Relaxed structures: Sr0.5Pb0.5Hf0.5Sn0.5O3/LaAl0.25Lu0.75O3 on Sr0.5Pb0.5Hf0.5Sn0.5O3(001)

Each layer is strained to the substrate's lattice, and an alloy is one ordered cell. In a superlattice, the layers' middles were held while the interfaces relaxed.

Bulk LaAl0.25Lu0.75O3, strained in its (001) plane, started from a⁻a⁻c⁺ tilts (LaAl0.25Lu0.75O3), relaxed in r2SCAN:
{"group": "P-1", "cell": {"a": 5.769, "b": 5.769, "c": 8.25, "alpha": 90.25, "beta": 90.3, "gamma": 90.0}, "sites": [["Al", "1a", 0, 0, 0], ["La", "2i", 0.0367, 0.5111, 0.7611], ["La", "2i", 0.4559, 0.0094, 0.2391], ["Lu", "1b", 0, 0, 0.5], ["Lu", "1e", 0.5, 0.5, 0], ["Lu", "1h", 0.5, 0.5, 0.5], ["O", "2i", 0.0316, 0.9008, 0.2323], ["O", "2i", 0.1892, 0.3094, 0.4349], ["O", "2i", 0.1999, 0.2668, 0.0488], ["O", "2i", 0.2713, 0.8015, 0.9516], ["O", "2i", 0.3105, 0.811, 0.5606], ["O", "2i", 0.4614, 0.3928, 0.7513]]}

Bulk LaAl0.25Lu0.75O3, strained in its (001) plane, started from a⁻a⁻c⁻ tilts (LaAl0.25Lu0.75O3), relaxed in r2SCAN:
{"group": "P-1", "cell": {"a": 5.769, "b": 5.769, "c": 8.25, "alpha": 90.25, "beta": 90.3, "gamma": 90.0}, "sites": [["Al", "1a", 0, 0, 0], ["La", "2i", 0.0367, 0.5111, 0.7611], ["La", "2i", 0.4559, 0.0094, 0.2391], ["Lu", "1b", 0, 0, 0.5], ["Lu", "1e", 0.5, 0.5, 0], ["Lu", "1h", 0.5, 0.5, 0.5], ["O", "2i", 0.0316, 0.9008, 0.2323], ["O", "2i", 0.1892, 0.3095, 0.4349], ["O", "2i", 0.1999, 0.2669, 0.0488], ["O", "2i", 0.2713, 0.8015, 0.9516], ["O", "2i", 0.3105, 0.811, 0.5606], ["O", "2i", 0.4614, 0.3928, 0.7513]]}

A superlattice of the two layers (3 Al, 6 Hf, 11 La, 8 Lu, 72 O, 6 Pb, 7 Sn and 7 Sr atoms), relaxed in r2SCAN:
120
Lattice="5.769 0 0 0 5.769 0 0.0901 -0.1402 49.1755" pbc="T T T"
Al 0.064 0.002 0.009
O 4.389 1.356 0.345
O 4.354 4.31 0.363
O 0.437 0.031 1.902
La 0.003 2.814 1.879
La 2.864 5.674 1.87
O 2.434 2.946 1.968
O 3.866 0.935 3.656
O 4.799 3.83 3.676
Lu 2.925 2.85 4.113
Lu 5.743 5.752 4.113
O 1.115 1.742 4.581
O 1.784 4.618 4.595
La 2.826 0.173 6.237
O 3.519 2.627 6.181
La 0.085 3.102 6.25
O 5.219 5.548 6.317
O 1.574 4.575 7.847
O 1.18 1.524 7.85
Lu 2.921 2.841 8.25
Al 0.037 5.726 8.25
O 4.662 4.159 8.65
O 4.268 1.108 8.653
O 0.618 0.129 10.166
La 5.76 2.577 10.222
La 2.994 5.503 10.221
O 2.312 3.053 10.301
O 4.036 1.03 11.838
O 4.731 3.915 11.875
Lu 2.939 2.819 12.375
Lu 0.055 5.704 12.375
O 1.147 1.724 12.875
O 1.842 4.609 12.912
O 3.567 2.586 14.448
La 2.885 0.136 14.529
La 0.119 3.062 14.527
O 5.261 5.51 14.584
O 1.213 1.483 16.095
O 1.609 4.53 16.092
Lu 2.958 2.796 16.495
Al 0.064 5.684 16.488
O 4.296 1.062 16.894
O 4.695 4.114 16.896
O 0.632 0.077 18.382
La 5.8 2.543 18.471
O 2.359 3.002 18.544
La 3.012 5.459 18.46
O 4.032 0.969 20.092
O 4.757 3.847 20.157
Lu 0.091 5.659 20.547
Lu 2.956 2.772 20.625
O 1.11 1.717 21.009
O 1.789 4.501 21.089
La 0.168 3.045 22.625
Sr 2.935 0.084 22.693
O 3.532 2.66 22.768
O 5.386 5.479 22.757
O 1.354 1.529 24.348
O 1.686 4.363 24.402
Hf 0.072 -0.06 24.742
Sn 2.989 2.776 24.739
O 4.21 1.138 25.063
O 4.583 4.047 25.086
O 2.61 2.837 26.762
Pb 5.801 2.8 26.791
Sr 3.011 5.526 26.807
O 0.498 5.627 26.785
O 4.549 4.092 28.508
O 4.267 1.154 28.56
Hf 2.976 2.755 28.812
Sn 0.103 5.657 28.809
O 1.429 1.422 29.12
O 1.691 4.358 29.085
Sr 2.961 -0.014 30.85
Pb 0.145 2.853 30.842
O 5.493 5.571 30.836
O 3.351 2.731 30.85
O 1.405 1.46 32.565
O 1.728 4.376 32.634
Sn 2.981 2.757 32.875
Hf 0.097 5.642 32.875
O 4.235 1.138 33.116
O 4.557 4.054 33.185
O 0.465 -0.067 34.919
Pb 5.819 2.681 34.916
O 2.619 2.789 34.905
Sr 3.004 5.525 34.91
O 4.563 4.065 36.646
O 4.251 1.133 36.703
Hf 2.979 2.754 36.95
Sn 0.095 5.638 36.95
O 1.708 4.375 37.197
O 1.395 1.443 37.254
Sr 2.955 -0.017 38.991
O 3.339 2.719 38.995
Pb 0.14 2.827 38.984
O 5.494 5.575 38.981
O 1.409 1.452 40.764
O 1.715 4.366 40.789
Hf 0.09 -0.1 41.043
Sn 2.983 2.763 41.039
O 4.219 1.124 41.269
O 4.558 4.049 41.332
O 2.654 2.796 43.085
Pb 5.833 2.956 43.135
O 0.435 5.502 43.116
Sr 2.995 5.614 43.112
O 4.46 1.312 44.906
O 4.358 4.266 44.91
Hf 2.982 2.708 45.126
Sn 0.099 -0.106 45.2
O 1.682 1.142 45.376
O 1.456 4.107 45.43
O 3.295 2.8 47.181
Pb 0.141 3.023 47.229
Sr 2.965 5.574 47.195
O 5.537 5.454 47.296
O 1.622 1.117 49.005
O 1.45 4.131 48.987
Sn 2.98 2.676 49.152
